Relaxed structures: CoAl on CdTe(110)

The contact is strained to fit the semiconductor's face, in one or more orientations, and the learned potential PET-MAD chose the terminations. DFT then relaxed each cell, with the semiconductor's middle held.

A periodic cell with two interfaces (Al56Cd38Co56Te41), relaxed in r2SCAN:
191
Lattice="4.6391 6.5606 0 -9.2781 6.5606 0 -0.3472 -3.4586 44.79" pbc="T T T"
Cd 0 0 0
Te -2.32 1.64 0
Cd -4.639 6.561 0
Cd 0 6.561 0
Te -6.959 8.201 0
Te -2.32 8.201 0
Cd -2.32 3.28 2.32
Cd 2.32 3.28 2.32
Te -4.639 4.921 2.32
Te 0 4.92 2.32
Cd -2.32 9.841 2.32
Te -4.639 11.481 2.32
Cd 0 0 4.639
Te -2.32 1.64 4.639
Cd -4.639 6.561 4.639
Cd 0 6.561 4.639
Te -6.959 8.201 4.639
Te -2.319 8.201 4.639
Te -0.011 4.892 6.937
Te -4.634 11.441 6.91
Cd 2.321 3.242 6.996
Cd -2.352 3.293 6.953
Te -4.634 4.958 6.978
Cd -2.291 9.834 6.971
Cd -0.025 0.087 9.1
Te -2.391 1.582 9.214
Cd -0.1 6.591 9.209
Te -6.882 8.117 9.287
Cd -4.499 6.524 9.358
Te -2.321 8.342 9.4
Te -0.167 4.708 11.342
Cd 2.315 3.387 11.44
Cd -2.351 10.3 11.502
Te -4.81 11.731 11.499
Te -4.354 4.853 11.633
Cd -2.323 2.847 11.766
Cd -0.321 -0.277 14.134
Te -3.004 1.223 14.142
Cd -0.269 5.025 14.125
Cd -3.038 5.709 14.138
Te 1.465 2.483 14.156
Te -4.747 8.066 14.191
Te -7.017 4.532 14.354
Co -6.247 8.631 16.212
Co -1.623 0.458 16.338
Co 0.766 3.709 16.322
Al 0.706 1.188 16.436
Co -3.847 2.034 16.425
Al -1.575 2.921 16.356
Al -3.926 4.468 16.447
Al 3.08 4.551 16.361
Co -8.499 5.302 16.369
Co -1.601 5.354 16.359
Al -6.177 6.171 16.38
Al 0.723 6.159 16.439
Co -3.908 6.98 16.377
Al -1.545 7.826 16.366
Al -3.858 9.448 16.353
Co -6.215 3.689 16.499
Al -0.423 -0.405 18.34
Al 1.911 2.877 18.322
Al -0.415 4.516 18.34
Al -5.053 7.816 18.341
Al -2.726 1.241 18.369
Co -0.415 2.065 18.367
Al -5.038 2.867 18.39
Co -2.718 3.708 18.398
Al -7.373 4.524 18.392
Co 1.906 5.331 18.369
Co -5.049 5.357 18.404
Al -2.735 6.17 18.353
Co -7.368 6.979 18.368
Co -0.421 6.974 18.396
Co -2.733 8.62 18.393
Co -5.05 10.258 18.354
Al 0.748 1.241 20.347
Co 0.751 3.699 20.345
Al 3.071 4.515 20.347
Co -6.212 8.622 20.343
Co -1.57 0.415 20.353
Co -3.89 2.059 20.371
Al -1.567 2.88 20.362
Co -6.209 3.704 20.38
Al -3.889 4.525 20.367
Co -8.532 5.343 20.362
Co -1.571 5.342 20.36
Al -6.212 6.167 20.366
Al 0.748 6.156 20.358
Co -3.894 6.983 20.365
Al -1.578 7.801 20.367
Al -3.894 9.442 20.358
Al -0.411 -0.401 22.343
Al -2.73 1.238 22.348
Co -0.409 2.059 22.341
Al 1.91 2.879 22.34
Al -0.411 4.519 22.342
Co 1.91 5.338 22.34
Co -7.37 6.983 22.348
Co -0.414 6.981 22.349
Al -5.052 7.803 22.35
Co -5.051 10.26 22.347
Al -5.052 2.88 22.358
Co -2.733 3.701 22.35
Al -7.371 4.522 22.356
Co -5.051 5.342 22.359
Al -2.734 6.162 22.354
Co -2.734 8.622 22.357
Co -1.568 0.418 24.317
Al 0.752 1.242 24.339
Co -3.897 2.061 24.333
Al -1.572 2.879 24.338
Co -6.21 3.698 24.346
Co 0.749 3.7 24.317
Al 3.067 4.521 24.339
Co -8.528 5.342 24.33
Co -1.575 5.338 24.329
Al 0.748 6.158 24.34
Co -3.895 6.983 24.347
Co -6.206 8.62 24.335
Al -3.894 4.52 24.354
Al -6.21 6.163 24.353
Al -1.572 7.797 24.351
Al -3.894 9.442 24.351
Al -0.397 -0.399 26.325
Al -2.74 1.239 26.317
Co -0.409 2.061 26.29
Al 1.914 2.883 26.326
Co -2.743 3.689 26.316
Al -7.365 4.525 26.342
Al -0.418 4.521 26.325
Co -5.054 5.34 26.34
Co 1.913 5.342 26.303
Al -2.738 6.158 26.344
Co -7.363 6.99 26.321
Co -0.414 6.974 26.317
Co -2.733 8.618 26.33
Co -5.054 10.267 26.317
Al -5.06 2.874 26.368
Al -5.051 7.8 26.374
Co -1.565 0.455 28.207
Co 0.755 3.67 28.227
Co -3.866 2.03 28.322
Al -1.531 2.913 28.347
Al -3.912 4.473 28.314
Co -8.48 5.336 28.285
Co -1.593 5.367 28.275
Al -1.549 7.809 28.339
Co -6.249 8.645 28.337
Al -3.908 9.438 28.29
Al 0.718 1.219 28.376
Co -6.249 3.733 28.363
Al 3.104 4.597 28.373
Al 0.718 6.096 28.367
Al -6.205 6.202 28.357
Co -3.846 6.965 28.378
Te -2.608 0.986 30.356
Te 1.838 3.219 30.407
Te -2.775 5.693 30.497
Cd -4.975 2.984 30.584
Te -7.674 4.516 30.566
Cd -4.909 8.066 30.551
Cd -7.443 6.269 33.029
Te -0.256 1.587 33.107
Te -5.048 1.761 33.214
Te -5.064 7.843 33.328
Cd -2.579 6.536 33.361
Cd -2.652 0.29 33.532
Cd -0.273 2.963 35.506
Te -2.56 4.72 35.521
Te -7.373 4.758 35.481
Te 1.93 4.783 35.467
Cd -5.04 9.7 35.507
Cd -4.994 3.262 35.603
Cd -2.676 -0.194 37.814
Te -4.977 1.487 37.83
Cd -7.315 6.373 37.809
Cd -2.656 6.392 37.812
Te -4.997 8.022 37.823
Te -0.352 1.44 37.883
Cd -4.986 3.102 40.151
Cd -0.347 3.102 40.151
Te -7.306 4.742 40.151
Te -2.667 4.742 40.151
Te 1.972 4.742 40.151
Cd -4.986 9.663 40.151
Cd -2.667 -0.178 42.471
Te -4.986 1.462 42.471
Te -0.347 1.462 42.471
Cd -7.306 6.382 42.471
Cd -2.667 6.382 42.471
Te -4.986 8.022 42.471

A periodic cell with two interfaces (Al49Cd37Co45Te38), relaxed in r2SCAN:
169
Lattice="0 6.5606 0 -13.9172 0 0 -0.1274 0.9741 41.063" pbc="T T T"
Cd -9.278 0 0
Cd -4.639 0 0
Cd 0 0 0
Te -11.598 1.64 0
Te -6.959 1.64 0
Te -2.32 1.64 0
Cd -11.598 3.28 2.32
Cd -6.959 3.28 2.32
Cd -2.32 3.28 2.32
Te -13.917 4.92 2.32
Te -9.278 4.92 2.32
Te -4.639 4.92 2.32
Te -11.598 1.64 4.639
Te -6.959 1.64 4.639
Te -2.32 1.64 4.639
Cd -13.917 6.561 4.639
Cd -9.278 6.561 4.639
Cd -4.639 6.561 4.639
Cd -11.596 3.331 6.924
Cd -6.956 3.306 6.939
Cd -2.317 3.305 6.94
Te -13.924 4.948 6.968
Te -9.267 4.947 6.967
Te -4.636 4.938 6.979
Te -6.948 1.63 9.217
Te -2.322 1.631 9.22
Te -11.594 1.668 9.197
Cd -13.883 6.594 9.32
Cd -9.305 6.594 9.318
Cd -4.635 6.565 9.335
Cd -6.958 3.342 11.452
Cd -2.307 3.345 11.454
Cd -11.591 3.189 11.602
Te -13.881 4.913 11.593
Te -9.302 4.911 11.59
Te -4.634 5.02 11.744
Te -11.591 1.317 13.684
Te -7.227 1.722 13.767
Te -2.039 1.724 13.768
Cd -6.149 5.591 14.433
Cd -3.115 5.593 14.436
Cd -13.757 5.687 14.364
Cd -9.423 5.685 14.361
Al -11.593 2.957 15.819
Al -8.783 2.949 15.899
Al -6.049 2.948 15.898
Al -3.217 2.949 15.899
Al -0.483 2.952 15.902
Co -4.632 4.813 16.509
Co -12.999 4.762 16.601
Co -10.186 4.761 16.598
Co -7.441 4.831 16.569
Co -1.825 4.832 16.573
Al -11.593 6.737 17.037
Al -8.824 6.775 17.099
Al -6.027 6.788 17.121
Al -3.237 6.788 17.124
Al -0.443 6.776 17.104
Co -12.989 2.156 17.734
Co -10.198 2.154 17.73
Co -4.631 2.184 17.723
Co -7.416 2.182 17.771
Co -1.849 2.183 17.777
Al -11.593 4.141 18.399
Al -8.808 4.158 18.415
Al -6.028 4.178 18.385
Al -3.236 4.18 18.388
Al -0.46 4.16 18.421
Co -12.982 6.138 19.041
Co -10.205 6.137 19.036
Co -7.418 6.151 19.043
Co -4.631 6.15 19.033
Co -1.846 6.153 19.051
Al -11.594 1.536 19.627
Al -8.817 1.542 19.639
Al -0.451 1.544 19.649
Al -6.021 1.553 19.641
Al -3.241 1.554 19.647
Co -12.982 3.509 20.308
Co -10.206 3.505 20.299
Co -7.413 3.511 20.298
Co -4.63 3.518 20.286
Co -1.851 3.518 20.309
Al -11.594 5.477 20.908
Al -8.811 5.477 20.904
Al -6.025 5.481 20.906
Al -3.237 5.484 20.914
Al -0.457 5.482 20.918
Co -10.203 0.883 21.537
Co -7.414 0.886 21.539
Co -4.63 0.888 21.544
Co -12.985 0.886 21.553
Co -1.85 0.892 21.558
Al -11.594 2.839 22.178
Al -8.808 2.844 22.168
Al -6.023 2.849 22.174
Al -3.24 2.849 22.183
Al -0.459 2.846 22.182
Co -12.985 4.815 22.81
Co -10.204 4.809 22.788
Co -7.413 4.812 22.793
Co -4.63 4.813 22.796
Co -1.851 4.819 22.816
Al -11.598 6.769 23.436
Al -8.803 6.768 23.411
Al -6.025 6.779 23.428
Al -3.235 6.774 23.447
Al -0.46 6.769 23.445
Co -10.196 2.162 24.037
Co -12.989 2.168 24.071
Co -7.417 2.178 24.058
Co -4.634 2.183 24.053
Co -1.847 2.173 24.078
Al -11.589 4.139 24.683
Al -3.244 4.148 24.702
Al -0.456 4.142 24.673
Al -8.807 4.153 24.671
Al -6.026 4.156 24.689
Co -10.189 6.131 25.296
Co -4.638 6.15 25.321
Co -7.409 6.154 25.337
Co -13.001 6.139 25.395
Co -1.837 6.135 25.411
Al -8.814 1.485 25.907
Al -11.573 1.57 25.947
Al -0.451 1.562 25.943
Al -6.028 1.569 25.964
Al -3.262 1.555 25.956
Co -10.177 3.523 26.531
Co -4.649 3.5 26.57
Co -13.013 3.595 26.618
Co -7.445 3.605 26.59
Co -1.794 3.569 26.613
Al -11.476 5.477 27.124
Al -3.344 5.407 27.176
Al -8.815 5.483 27.221
Al -6.033 5.476 27.162
Te -0.467 5.551 27.489
Te -8.816 2.338 28.373
Te -0.375 2.334 28.549
Cd -3.285 2.774 28.736
Cd -6.045 3.111 28.84
Cd -11.54 3.312 28.942
Te -4.594 6.463 29.377
Te -10.254 5.898 29.586
Te -7.02 2.635 31.666
Te -2.585 2.749 31.722
Cd -9.392 1.029 31.781
Te -11.731 2.655 31.783
Cd -4.766 1.002 32.088
Cd -0.231 1.389 32.255
Cd -7.122 4.163 34.046
Cd -11.657 4.296 34.1
Cd -2.469 4.255 34.116
Te -9.354 5.916 34.09
Te -0.133 5.869 34.113
Te -4.807 5.803 34.214
Cd -9.406 0.974 36.424
Cd -4.767 0.974 36.424
Cd -0.127 0.974 36.424
Te -11.725 2.614 36.424
Te -7.086 2.614 36.424
Te -2.447 2.614 36.424
Cd -11.725 4.254 38.743
Cd -7.086 4.254 38.743
Cd -2.447 4.254 38.743
Te -9.406 5.895 38.743
Te -4.767 5.895 38.743
Te -0.127 5.895 38.743

A periodic cell with two interfaces (Al60Cd33Co48Te39), relaxed in r2SCAN:
180
Lattice="4.6391 6.5606 0 -9.2781 6.5606 0 3.4066 -4.6473 42.9193" pbc="T T T"
Cd 0 0 0
Te -2.32 1.64 0
Cd -4.639 6.561 0
Cd 0 6.561 0
Te -6.959 8.201 0
Te -2.32 8.201 0
Cd -2.32 3.28 2.32
Cd 2.32 3.28 2.32
Te -4.639 4.92 2.32
Te 0 4.92 2.32
Cd -2.319 9.841 2.32
Te -4.639 11.481 2.32
Cd 0 0 4.639
Te -2.32 1.64 4.639
Cd -4.639 6.561 4.639
Cd 0 6.561 4.639
Te -6.959 8.201 4.639
Te -2.319 8.201 4.639
Cd 2.346 3.248 6.949
Te 0.019 4.893 6.893
Cd -2.309 3.254 6.989
Te -4.607 4.925 6.989
Cd -2.316 9.856 6.971
Te -4.649 11.48 6.955
Cd -0.023 6.717 9.037
Te 2.332 1.462 9.171
Cd -4.495 6.543 9.334
Cd -0.058 -0.121 9.358
Te -2.289 1.677 9.373
Te -2.306 8.334 9.385
Cd 2.423 3.597 10.901
Te -0.038 4.907 11.213
Te -4.606 5.018 11.746
Cd -2.375 3.266 11.8
Te 4.586 4.999 11.761
Cd -2.348 9.96 11.809
Cd 0.481 6.842 13.171
Te -1.81 8.133 14.103
Te -2.075 1.788 14.296
Cd -3.688 5.761 14.366
Te 1.514 -1.047 14.947
Te 3.797 2.143 14.905
Te 0.666 4.486 14.951
Al -3.141 2.203 16.883
Al -3.599 4.98 16.919
Al -1.296 8.238 16.898
Al 2.616 0.571 17.026
Al 4.933 3.831 16.996
Al -0.841 5.449 17.047
Al 1.838 5.957 17.038
Al -0.029 -0.031 17.064
Al -0.431 2.765 17.054
Al 2.263 3.265 17.068
Al -6.333 4.457 17.055
Al -4.031 7.694 17.058
Co -4.728 3.291 18.323
Co 0.296 7.14 18.345
Co -1.635 1.096 18.394
Co 1.078 1.65 18.441
Co -2.032 3.835 18.379
Co 3.4 4.916 18.432
Co -2.408 6.595 18.389
Co -2.806 9.312 18.409
Co 0.692 4.374 18.55
Co -5.13 6.044 18.457
Co 1.451 -1.081 18.585
Co 3.77 2.204 18.58
Al -0.099 0.016 19.946
Al -3.19 2.203 19.87
Al -0.488 2.751 19.924
Al -6.261 4.377 19.929
Al -3.568 4.934 19.879
Al -0.869 5.487 19.912
Al 1.832 6.033 19.912
Al -3.948 7.663 19.942
Al -1.244 8.217 19.879
Al 2.616 0.558 19.967
Al 2.228 3.294 19.979
Al 4.941 3.836 19.957
Co -4.72 3.285 21.349
Co -2.037 3.842 21.349
Co 1.457 -1.084 21.407
Co -1.653 1.114 21.356
Co 1.054 1.659 21.386
Co 3.779 2.199 21.415
Co 0.671 4.398 21.4
Co 3.379 4.944 21.381
Co -5.098 6.012 21.377
Co -2.4 6.571 21.364
Co 0.293 7.13 21.351
Co -2.777 9.295 21.369
Al -0.099 0.017 22.819
Al 2.618 0.556 22.825
Al -3.188 2.203 22.817
Al -0.492 2.757 22.822
Al 2.221 3.3 22.831
Al 4.938 3.837 22.823
Al -6.265 4.378 22.817
Al -3.562 4.926 22.82
Al -0.866 5.483 22.826
Al 1.831 6.036 22.823
Al -3.947 7.66 22.826
Al -1.24 8.209 22.821
Co 1.455 -1.084 24.232
Co 3.774 2.203 24.246
Co -1.645 1.114 24.252
Co 1.059 1.669 24.268
Co -4.724 3.287 24.278
Co -2.023 3.847 24.286
Co 0.674 4.394 24.291
Co 3.374 4.938 24.271
Co -5.103 6.012 24.265
Co -2.4 6.567 24.28
Co 0.292 7.117 24.29
Co -2.782 9.297 24.27
Al -0.09 0.013 25.683
Al 2.61 0.558 25.688
Al -3.186 2.208 25.727
Al -0.48 2.757 25.736
Al 2.219 3.305 25.725
Al 4.936 3.838 25.698
Al -6.273 4.379 25.706
Al -3.569 4.923 25.747
Al 1.843 6.025 25.736
Al -3.954 7.663 25.696
Al -1.25 8.211 25.742
Al -0.857 5.479 25.759
Co 1.444 -1.086 27.08
Co -1.623 1.107 27.121
Co 3.776 2.2 27.084
Co 1.074 1.644 27.219
Co 3.412 4.931 27.249
Co -5.135 6.031 27.181
Co -2.421 6.575 27.213
Co 0.299 7.128 27.234
Co -2.807 9.305 27.235
Co -4.746 3.275 27.264
Co -2.015 3.849 27.262
Co 0.687 4.391 27.335
Al -0.048 0.001 28.62
Al 2.612 0.541 28.628
Al -3.156 2.196 28.616
Al -0.489 2.689 28.638
Al 2.3 3.236 28.612
Al -6.315 4.43 28.587
Al 1.895 6.079 28.606
Al -4.017 7.678 28.579
Al 4.959 3.844 28.668
Al -3.621 4.942 28.664
Al -0.886 5.527 28.692
Al -1.28 8.206 28.689
Te 1.638 -1.081 30.719
Te 3.775 2.139 30.735
Te -1.669 1.254 30.799
Te -1.181 7.021 31.134
Cd -3.483 4.933 31.272
Te 1.058 3.767 33.375
Te -3.586 3.614 33.742
Te 5.768 3.576 33.707
Cd -1.15 2.119 33.785
Cd -1.266 8.5 33.757
Cd 3.331 2.296 33.988
Te -1.246 0.273 35.925
Cd 1.107 5.08 35.858
Cd 1.082 -1.381 35.965
Te 3.368 0.294 35.963
Cd -3.558 5.291 36.03
Te -1.175 6.792 35.993
Cd -1.232 1.913 38.28
Cd 3.407 1.913 38.28
Te -3.552 3.553 38.28
Te 1.087 3.553 38.28
Te 5.726 3.554 38.28
Cd -1.232 8.474 38.28
Cd 1.087 -1.367 40.6
Te -1.232 0.273 40.6
Te 3.407 0.273 40.6
Cd -3.552 5.194 40.6
Cd 1.087 5.194 40.6
Te -1.232 6.834 40.6

A periodic cell with two interfaces (Al60Cd32Co48Te39), relaxed in r2SCAN:
179
Lattice="4.6391 6.5606 0 -9.2781 6.5606 0 -2.3168 1.0232 42.4784" pbc="T T T"
Cd 0 0 0
Te -2.32 1.64 0
Cd -4.639 6.561 0
Cd 0 6.561 0
Te -6.959 8.201 0
Te -2.32 8.201 0
Cd -2.32 3.28 2.32
Te -4.639 4.92 2.32
Te 0 4.92 2.32
Cd -6.959 9.841 2.32
Cd -2.32 9.841 2.32
Te -4.639 11.481 2.32
Te -2.32 1.64 4.639
Cd -9.278 6.561 4.639
Cd -4.639 6.561 4.639
Cd 0 6.561 4.639
Te -6.959 8.201 4.639
Te -2.32 8.201 4.639
Te -4.636 4.896 6.937
Cd -6.971 9.849 6.941
Cd -2.335 9.849 6.945
Cd -2.298 3.25 6.986
Te -0.001 4.93 6.962
Te -4.649 11.484 6.955
Cd -4.721 6.641 9.163
Te -2.301 8.103 9.195
Te -2.288 1.633 9.333
Cd -9.266 6.47 9.336
Cd 0.054 6.485 9.336
Te -7.027 8.24 9.277
Cd -2.19 3.562 11.389
Te -4.709 4.914 11.43
Cd -2.412 9.836 11.363
Cd -7.013 10.115 11.399
Te -4.569 11.512 11.688
Te 0.011 5.182 11.8
Cd -5.195 6.115 13.882
Te -6.976 8.469 13.998
Te -2.106 8.633 14.334
Te -2.537 2.949 14.388
Te 2.667 5.643 14.477
Al -6.167 9.994 16.426
Al -0.752 2.924 16.549
Al -5.322 6.133 16.501
Al -7.706 7.83 16.487
Al -3.788 8.349 16.547
Al 0.08 8.927 16.549
Al -2.239 10.509 16.517
Al -4.688 12.199 16.541
Al -3.041 4.542 16.551
Al 0.89 5.122 16.559
Al -1.489 6.793 16.579
Al 2.37 7.303 16.577
Co -1.095 4.839 17.927
Co -7.309 5.901 17.866
Co 0.444 7.027 17.948
Co -9.616 7.561 17.939
Co -5.745 8.081 17.913
Co -8.062 9.748 17.925
Co -4.219 10.275 17.875
Co -2.646 2.636 18.041
Co -4.96 4.239 17.964
Co -3.401 6.449 17.963
Co -1.868 8.646 18.047
Co -6.521 11.913 18.064
Al -0.713 2.91 19.433
Al -3.03 4.543 19.444
Al 0.832 5.096 19.442
Al -5.367 6.181 19.396
Al -7.671 7.82 19.397
Al -3.822 8.375 19.424
Al -6.129 10.001 19.42
Al -2.283 10.564 19.417
Al -4.585 12.191 19.42
Al -1.483 6.732 19.451
Al 2.38 7.274 19.457
Al 0.064 8.916 19.467
Co -2.642 2.63 20.902
Co -4.977 4.277 20.862
Co -1.099 4.819 20.877
Co -7.294 5.913 20.853
Co -3.426 6.456 20.867
Co 0.443 7.002 20.893
Co -9.6 7.551 20.87
Co -5.749 8.091 20.858
Co -1.88 8.645 20.888
Co -8.066 9.735 20.866
Co -4.199 10.284 20.858
Co -6.518 11.923 20.906
Al -0.717 2.905 22.323
Al -3.035 4.54 22.316
Al 0.829 5.091 22.325
Al -5.358 6.181 22.299
Al -1.488 6.728 22.321
Al 2.376 7.279 22.329
Al -7.681 7.827 22.305
Al -3.812 8.37 22.303
Al 0.061 8.918 22.323
Al -6.134 10.012 22.306
Al -2.265 10.557 22.302
Al -4.588 12.2 22.308
Co -4.962 4.268 23.729
Co -7.292 5.914 23.729
Co -3.42 6.447 23.747
Co -5.75 8.094 23.728
Co -1.869 8.635 23.747
Co -4.196 10.285 23.709
Co -2.645 2.63 23.779
Co -1.105 4.816 23.766
Co 0.443 7.005 23.779
Co -9.614 7.56 23.766
Co -8.074 9.739 23.757
Co -6.524 11.933 23.761
Al -0.717 2.912 25.243
Al -3.038 4.542 25.223
Al 0.823 5.09 25.219
Al -5.357 6.179 25.176
Al -1.497 6.724 25.217
Al 2.373 7.283 25.234
Al -7.683 7.824 25.194
Al -3.81 8.361 25.158
Al 0.062 8.923 25.217
Al -6.133 10.014 25.163
Al -2.25 10.553 25.161
Al -4.586 12.206 25.175
Co -4.186 10.28 26.529
Co -7.28 5.89 26.623
Co -5.743 8.101 26.6
Co -1.894 8.643 26.646
Co -2.638 2.641 26.742
Co -4.979 4.295 26.652
Co -1.121 4.838 26.715
Co -3.462 6.456 26.699
Co 0.437 6.992 26.72
Co -9.605 7.552 26.731
Co -8.043 9.736 26.688
Co -6.505 11.917 26.663
Al -3.834 8.396 28.019
Al 0.044 8.897 28.042
Al -6.08 9.987 28.019
Al -4.547 12.153 28.041
Al 0.857 5.074 28.149
Al -5.432 6.229 28.146
Al -1.525 6.756 28.136
Al -7.669 7.819 28.079
Al -2.273 10.534 28.069
Al -0.691 2.941 28.192
Al -3.072 4.578 28.185
Al 2.395 7.261 28.162
Te -4.95 3.826 30.139
Te -4.252 10.225 30.052
Te -6.766 7.131 30.413
Te 2.142 6.168 30.58
Cd -0.267 3.982 30.694
Te -2.064 6.302 30.673
Cd 2.213 7.594 33.186
Te -9.346 9.231 33.182
Cd -2.289 7.732 33.326
Te -4.586 9.31 33.333
Te 0.021 9.294 33.275
Cd -6.903 7.822 33.366
Cd -0.009 4.311 35.527
Te -2.31 5.941 35.522
Te -6.957 5.977 35.504
Te -6.964 12.504 35.494
Cd -4.636 4.336 35.565
Cd -4.625 10.908 35.594
Cd -6.956 7.584 37.839
Cd -2.317 7.584 37.839
Cd 2.322 7.584 37.839
Te -9.275 9.224 37.839
Te -4.636 9.224 37.839
Te 0.003 9.224 37.839
Cd -4.636 4.304 40.159
Cd 0.003 4.304 40.159
Te -6.956 5.944 40.159
Te -2.317 5.944 40.159
Cd -4.636 10.864 40.159
Te -6.956 12.504 40.159
